Relaxed structures: Mn2NiAl2B2

In Mn2NiAl2B2, every Mn atom was replaced by V, Fe or Cu. Each began in the structure of Mn2NiAl2B2, and the atoms and the lattice relaxed within its symmetry.

Mn2NiAl2B2 (Cmmm), spin-polarized, relaxed in PBEsol (VASP):
{"group": "Cmmm", "cell": {"a": 2.834, "b": 17.066, "c": 2.805}, "sites": [["Al", "4j", 0, 0.4149, 0.5], ["B", "4j", 0, 0.2795, 0.5], ["Mn", "4i", 0, 0.1831, 0], ["Ni", "2a", 0, 0, 0]]}
